Relaxed structures: P63/m Ca5P3O12F(0001) on Pn-3m SiC2N4(111)

1 cell of Ca5P3O12F(0001) on 1 of SiC2N4(111), with [1-210] along [10-1]; the film is strained by +0.8% and +0.8% in the plane and −0.3% along its normal. The learned potential PET-MAD placed the film on the substrate, for up to three pairs of terminations. DFT then relaxed up to 6 Å on each side of the interface, with the rest of the substrate held and the rest of the film rigid, and the same atoms of each slab alone.

The interface (20 C, 30 Ca, 6 F, 40 N, 72 O, 18 P and 10 Si atoms), relaxed in r2SCAN+rVV10:
196
Lattice="9.3895 0 0 -4.6948 8.1316 0 0 0 51.2" pbc="T T F"
N 8.855 0.623 6.813
C 9.133 0.301 7.933
N -1.082 3.932 7.999
N 6.016 3.112 8.125
C 7.15 3.517 8.091
N 1.472 5.182 8.189
Si -0.161 5.287 8.216
N -0.875 6.764 8.216
N 3.306 3.602 8.34
C 2.371 4.34 8.291
C -0.584 7.964 8.334
N 4.302 0.99 8.436
Si 4.575 2.593 8.9
N -4.641 8.079 9.101
N 4.727 2.706 10.538
Si -4.692 8.13 10.725
N 0.006 1.569 11.395
N -3.329 7.33 11.365
N 3.333 7.343 11.371
C 0 2.711 11.755
C 4.695 2.711 11.755
C -2.347 6.776 11.755
C 2.347 6.776 11.755
N 0 3.844 12.156
N -1.366 6.21 12.156
N 1.366 6.21 12.156
Si 0 5.421 12.713
N 4.695 2.711 12.957
N 0 5.421 14.387
Si 4.695 2.711 14.63
N 3.329 1.922 15.188
N 6.061 1.922 15.188
N 4.695 4.288 15.188
C 2.347 1.355 15.588
C 7.042 1.355 15.588
C 0 5.421 15.588
C 4.695 5.421 15.588
N 1.366 0.789 15.989
N 8.024 0.789 15.989
N 4.695 6.554 15.989
Si 0 0 16.547
N 0 5.421 16.79
N 0 0 18.22
Si 0 5.421 18.463
N -1.366 4.632 19.021
N 1.366 4.632 19.021
N 0 6.998 19.021
C 0 0 19.422
C 4.695 0 19.422
C -2.347 4.066 19.422
C 2.347 4.066 19.422
N 4.676 1.137 19.806
N 6.05 3.521 19.817
N 3.323 3.508 19.851
Si 4.703 2.71 20.421
N 4.694 8.087 20.628
Si 8.594 0.317 22.069
N 4.844 2.688 22.109
N 2.328 7.84 22.08
N -0.779 2.004 22.201
C 1.383 7.125 22.264
N 0.434 6.374 22.365
C -0.981 3.136 22.519
N -2.422 6.674 22.671
C 4.453 1.724 22.853
N -1.275 4.271 22.853
C -3.46 7.188 22.987
Si -0.98 5.931 23.13
N 4.839 7.664 23.277
N 4.185 0.899 23.654
Ca 5.93 3.629 24.173
O 6.968 1.489 24.688
O 3.801 4.63 24.654
O -0.838 6.095 24.76
O -3.183 5.648 25.656
Ca 5.117 0.562 25.895
O -0.201 1.043 25.874
P 7.885 1.83 25.883
O 2.297 2.967 25.887
O -1.3 3.369 25.851
P 3.581 3.789 25.927
F 1.691 6.745 25.883
Ca 4.003 6.776 25.862
P -1.906 6.424 25.97
O -2.061 7.912 26.005
O 4.845 2.896 26.091
Ca 0.669 4.665 26.089
O 3.546 4.778 27.115
O 7.083 1.51 27.176
O -1.179 5.836 27.171
Ca 1.56 1.292 27.437
Ca 6.42 3.885 27.628
O 4.463 0.544 28.105
O 0.849 3.851 28.114
O 4.476 7.368 28.064
O 3.01 2.272 29.233
Ca 7.447 0.529 29.297
P 4.349 1.5 29.303
O 0.029 1.843 29.328
O 5.529 2.487 29.348
P 0.059 3.383 29.346
Ca 2.863 4.659 29.334
O 5.483 5.384 29.293
F 1.666 6.62 29.33
P 5.272 6.911 29.306
O -2.765 7.658 29.295
O -1.357 3.973 29.352
Ca -0.639 6.627 29.355
O 0.877 3.86 30.549
O 4.342 0.591 30.551
O 4.475 7.359 30.552
Ca 1.664 1.225 31.032
Ca 6.361 3.936 31.02
O 7.147 1.3 31.505
O 3.68 4.574 31.505
O -1.14 5.935 31.502
Ca 5.167 0.477 32.738
O -0.027 1.141 32.737
P 7.949 1.753 32.738
O 2.437 2.732 32.736
O 4.987 2.831 32.733
O -1.385 3.3 32.735
P 3.674 3.65 32.736
Ca 0.562 4.635 32.736
O 6.09 5.677 32.737
P -1.933 6.405 32.735
F 1.666 6.648 32.738
Ca 3.963 6.696 32.736
O -2.11 7.935 32.735
O 7.147 1.303 33.972
O 3.686 4.57 33.969
O -1.139 5.938 33.968
Ca 1.666 1.226 34.44
Ca 6.359 3.936 34.451
O 4.338 0.591 34.922
O 0.88 3.86 34.922
O 4.468 7.356 34.925
Ca 7.465 0.529 36.157
P 4.351 1.512 36.156
O 0.021 1.862 36.154
O 3.037 2.331 36.157
O 5.588 2.428 36.154
P 0.075 3.409 36.154
O -1.337 4.024 36.154
Ca 2.856 4.682 36.155
O 5.44 5.358 36.157
Ca -0.63 6.597 36.154
F 1.665 6.647 36.157
P 5.264 6.888 36.156
O -2.759 7.616 36.153
O 4.342 0.591 37.389
O 0.877 3.86 37.388
O 4.475 7.359 37.391
Ca 1.664 1.225 37.87
Ca 6.361 3.936 37.858
O 7.147 1.3 38.343
O 3.68 4.574 38.343
O -1.14 5.935 38.34
Ca 5.176 0.482 39.571
O -0.024 1.192 39.557
P 7.938 1.769 39.579
O 2.48 2.703 39.552
O 5.014 2.86 39.618
O -1.425 3.311 39.621
P 3.692 3.653 39.576
Ca 0.554 4.639 39.567
O 6.104 5.638 39.626
P -1.939 6.389 39.576
F 1.669 6.649 39.552
Ca 3.965 6.685 39.569
O -2.159 7.913 39.552
O 7.148 1.267 40.798
O 3.649 4.585 40.796
O -1.101 5.964 40.792
Ca 1.667 1.228 41.179
Ca 6.358 3.931 41.545
O 4.396 0.488 41.768
O 0.94 3.959 41.763
O 4.34 7.354 41.771
O -0.024 1.918 42.84
O 3.105 2.339 42.845
O -2.792 7.553 42.835
Ca 7.449 0.533 42.91
Ca 2.865 4.691 42.907
Ca -0.636 6.582 42.908
P 4.353 1.418 43.007
P 0.151 3.459 43
P 5.177 6.93 43.005
O 5.658 2.205 43.102
O -1.184 4.198 43.09
O 5.213 5.405 43.099
F 1.66 6.646 43.12
O 4.05 0.538 44.244
O 1.06 3.64 44.238
O 4.571 7.629 44.245
Ca 1.659 1.226 44.382

The strained slab of P63/m Ca5P3O12F(0001) alone (30 Ca, 6 F, 72 O and 18 P atoms), relaxed in r2SCAN+rVV10:
126
Lattice="9.3895 0 0 -4.6948 8.1316 0 0 0 33.6" pbc="T T F"
Ca 6.359 3.944 6.858
O 6.956 1.535 7.005
O 3.975 4.63 7.006
O -1.241 5.664 7.006
O -0.185 0.975 8.145
O 2.368 2.963 8.148
F 1.663 6.654 8.125
O -1.879 7.89 8.149
P 7.867 1.706 8.241
P 3.67 3.757 8.242
P -1.846 6.366 8.242
Ca 5.155 0.485 8.333
Ca 0.569 4.629 8.333
Ca 3.965 6.718 8.335
O 4.921 2.841 8.412
O -1.353 3.248 8.41
O -3.267 5.744 8.408
O 7.083 1.198 9.476
O 3.623 4.692 9.477
O -1.018 5.936 9.479
Ca 1.665 1.231 9.707
Ca 6.363 3.946 10.062
O 4.375 0.579 10.448
O 0.878 3.904 10.447
O 4.443 7.348 10.449
O 0.063 1.859 11.623
O 3.012 2.308 11.624
O -2.767 7.662 11.624
Ca 7.479 0.532 11.679
P 4.335 1.515 11.668
O 5.547 2.466 11.688
P 0.088 3.401 11.667
O -1.342 3.975 11.688
Ca 2.847 4.68 11.678
O 5.489 5.388 11.689
Ca -0.631 6.618 11.678
F 1.668 6.654 11.689
P 5.274 6.914 11.668
O 4.344 0.598 12.904
O 0.879 3.867 12.903
O 4.477 7.367 12.906
Ca 1.666 1.232 13.386
Ca 6.363 3.943 13.374
O 7.149 1.307 13.859
O 3.682 4.582 13.858
O -1.139 5.942 13.856
Ca 5.168 0.485 15.091
O -0.025 1.148 15.091
P 7.951 1.76 15.091
O 2.439 2.74 15.09
O 4.988 2.838 15.087
O -1.384 3.308 15.089
P 3.675 3.657 15.089
Ca 0.563 4.642 15.089
O 6.092 5.684 15.09
P -1.931 6.412 15.089
F 1.668 6.655 15.091
Ca 3.965 6.704 15.089
O -2.108 7.942 15.088
O 7.149 1.31 16.325
O 3.687 4.577 16.323
O -1.138 5.945 16.322
Ca 1.668 1.233 16.793
Ca 6.361 3.943 16.805
O 4.34 0.598 17.276
O 0.882 3.867 17.276
O 4.47 7.363 17.278
Ca 7.466 0.536 18.511
P 4.353 1.519 18.509
O 0.023 1.869 18.508
O 3.039 2.338 18.511
O 5.59 2.436 18.507
P 0.076 3.416 18.508
O -1.335 4.031 18.508
Ca 2.857 4.69 18.509
O 5.442 5.365 18.51
Ca -0.628 6.604 18.508
F 1.667 6.654 18.51
P 5.266 6.895 18.51
O -2.757 7.623 18.506
O 4.344 0.598 19.743
O 0.879 3.867 19.741
O 4.477 7.367 19.744
Ca 1.666 1.232 20.224
Ca 6.363 3.943 20.212
O 7.149 1.307 20.697
O 3.682 4.582 20.697
O -1.139 5.942 20.694
Ca 5.177 0.49 21.924
O -0.022 1.199 21.911
P 7.939 1.776 21.933
O 2.481 2.71 21.906
P 3.694 3.66 21.93
Ca 0.556 4.646 21.92
P -1.938 6.396 21.93
F 1.671 6.656 21.906
Ca 3.967 6.692 21.923
O -2.157 7.92 21.905
O 5.016 2.867 21.972
O -1.423 3.318 21.975
O 6.106 5.645 21.98
O 3.651 4.593 23.15
O -1.099 5.971 23.145
O 7.149 1.274 23.152
Ca 1.668 1.235 23.533
Ca 6.359 3.938 23.899
O 4.398 0.495 24.122
O 0.941 3.966 24.117
O 4.342 7.361 24.125
O -0.023 1.925 25.194
O 3.107 2.346 25.199
O -2.791 7.56 25.189
Ca 7.451 0.54 25.264
Ca 2.867 4.698 25.261
Ca -0.635 6.589 25.261
P 4.354 1.425 25.36
P 0.152 3.467 25.354
O -1.182 4.205 25.444
P 5.179 6.937 25.358
O 5.66 2.212 25.455
O 5.215 5.412 25.453
F 1.661 6.653 25.473
O 4.051 0.546 26.597
O 1.062 3.647 26.592
O 4.573 7.636 26.599
Ca 1.661 1.234 26.736
